Relaxed surfaces of Nb3Rh4Sb4 (P-43m)

Miller indices refer to the conventional cell with roughly a = 6.1 Å. A slab's termination, or an adsorbate's site, needn't be the most stable one. Unless it was free, the lattice is the bulk crystal's, which may come from another functional.

A (110) slab (6 Nb, 8 Rh and 8 Sb atoms), relaxed in RPBE with the first 11 atoms held:
22
Lattice="6.2249 0 0 0 8.8033 0 0 0 21.4926" pbc="T T F"
Sb 3.112 0 9.701
Rh 4.591 2.311 9.701
Nb 0 4.402 9.701
Sb 3.112 4.402 9.701
Rh 4.591 6.492 9.701
Rh 1.634 4.402 11.792
Sb 0 2.201 11.902
Nb 3.112 2.201 11.902
Sb 0 6.603 11.902
Nb 3.112 6.603 11.902
Rh 1.634 0 12.012
Sb 6.106 2.159 7.358
Sb 6.106 6.644 7.358
Rh 1.673 0 7.59
Nb 3.095 2.155 7.622
Rh 1.548 4.402 7.64
Nb 3.095 6.649 7.622
Nb 6.099 0 13.919
Sb 3.37 4.402 13.929
Rh 4.532 2.04 13.968
Rh 4.532 6.763 13.968
Sb 2.844 0 14.416

A (110) slab (6 Nb, 8 Rh and 8 Sb atoms), relaxed in RPBE with the first 11 atoms held:
22
Lattice="6.2249 0 0 0 8.8033 0 0 0 21.4926" pbc="T T F"
Sb 6.106 2.159 6.108
Sb 6.106 6.644 6.108
Rh 1.673 0 6.34
Nb 3.095 2.155 6.372
Rh 1.548 4.402 6.39
Nb 3.095 6.649 6.372
Sb 3.112 0 8.451
Rh 4.591 2.311 8.451
Nb 0 4.402 8.451
Sb 3.112 4.402 8.451
Rh 4.591 6.492 8.451
Sb 0.065 2.228 10.599
Rh 1.703 4.402 10.603
Sb 0.065 6.575 10.599
Nb 3.148 2.132 10.697
Nb 3.148 6.671 10.697
Rh 1.659 0 10.789
Nb 6.157 0 12.666
Rh 4.617 2.034 12.707
Sb 3.448 4.402 12.668
Rh 4.617 6.77 12.707
Sb 2.907 0 13.194

A (110) slab (6 Nb, 8 Rh and 8 Sb atoms), relaxed in RPBE with the first 11 atoms held:
22
Lattice="6.2249 0 0 0 8.8033 0 0 0 21.4926" pbc="T T F"
Sb 2.844 0 5.826
Nb 6.099 0 6.324
Rh 4.532 2.04 6.275
Sb 3.37 4.402 6.313
Rh 4.532 6.763 6.275
Rh 1.634 0 8.231
Sb 0 2.201 8.341
Nb 3.112 2.201 8.341
Sb 0 6.603 8.341
Nb 3.112 6.603 8.341
Rh 1.634 4.402 8.451
Sb 3.218 0 10.436
Rh 4.575 2.312 10.556
Sb 3.088 4.402 10.595
Nb 6.222 4.402 10.611
Rh 4.575 6.491 10.556
Rh 1.676 0 12.518
Nb 3.076 2.123 12.616
Nb 3.076 6.68 12.616
Rh 1.532 4.402 12.652
Sb 6.1 2.139 12.89
Sb 6.1 6.664 12.89

A (110) slab with H added as an adsorbate (1 H, 6 Nb, 8 Rh and 8 Sb atoms), relaxed in RPBE with the first 11 atoms held:
23
Lattice="6.2249 0 0 0 8.8033 0 0 0 21.4926" pbc="T T F"
Sb 2.844 0 5.826
Nb 6.099 0 6.324
Rh 4.532 2.04 6.275
Sb 3.37 4.402 6.313
Rh 4.532 6.763 6.275
Rh 1.634 0 8.231
Sb 0 2.201 8.341
Nb 3.112 2.201 8.341
Sb 0 6.603 8.341
Nb 3.112 6.603 8.341
Rh 1.634 4.402 8.451
Sb 3.207 8.801 10.447
Rh 4.587 2.313 10.547
Rh 4.574 6.487 10.55
Sb 3.083 4.393 10.585
Nb 6.217 4.412 10.606
Rh 1.695 8.772 12.548
Nb 3.083 6.654 12.646
Nb 3.109 2.138 12.652
Rh 1.593 4.416 12.687
Sb 6.112 2.152 12.878
Sb 6.096 6.608 12.895
H 2.808 3.699 13.824

A (110) slab with H added as an adsorbate (1 H, 6 Nb, 8 Rh and 8 Sb atoms), relaxed in RPBE with the first 11 atoms held:
23
Lattice="6.2249 0 0 0 8.8033 0 0 0 21.4926" pbc="T T F"
Sb 2.844 0 5.826
Nb 6.099 0 6.324
Rh 4.532 2.04 6.275
Sb 3.37 4.402 6.313
Rh 4.532 6.763 6.275
Rh 1.634 0 8.231
Sb 0 2.201 8.341
Nb 3.112 2.201 8.341
Sb 0 6.603 8.341
Nb 3.112 6.603 8.341
Rh 1.634 4.402 8.451
Sb 3.199 0 10.468
Rh 4.582 2.315 10.559
Sb 3.081 4.402 10.567
Nb 6.21 4.402 10.594
Rh 4.582 6.488 10.559
Rh 1.753 0 12.611
Nb 3.137 2.172 12.673
Rh 1.604 4.402 12.672
Nb 3.137 6.632 12.673
Sb 6.142 2.175 12.881
Sb 6.142 6.629 12.881
H 3.081 4.402 13.624

A (110) slab with H added as an adsorbate (1 H, 6 Nb, 8 Rh and 8 Sb atoms), relaxed in RPBE with the first 11 atoms held:
23
Lattice="6.2249 0 0 0 8.8033 0 0 0 21.4926" pbc="T T F"
Sb 6.106 2.159 6.108
Sb 6.106 6.644 6.108
Rh 1.673 0 6.34
Nb 3.095 2.155 6.372
Rh 1.548 4.402 6.39
Nb 3.095 6.649 6.372
Sb 3.112 0 8.451
Rh 4.591 2.311 8.451
Nb 0 4.402 8.451
Sb 3.112 4.402 8.451
Rh 4.591 6.492 8.451
Sb 0.075 2.197 10.575
Rh 1.686 4.399 10.602
Sb 0.077 6.589 10.578
Nb 3.158 2.143 10.707
Nb 3.169 6.669 10.715
Rh 1.689 8.798 10.791
Sb 3.465 4.395 12.644
Nb 6.214 0.025 12.724
Rh 4.647 2.052 12.7
Rh 4.645 6.76 12.71
Sb 2.972 0.014 13.161
H 6.02 1.463 13.923
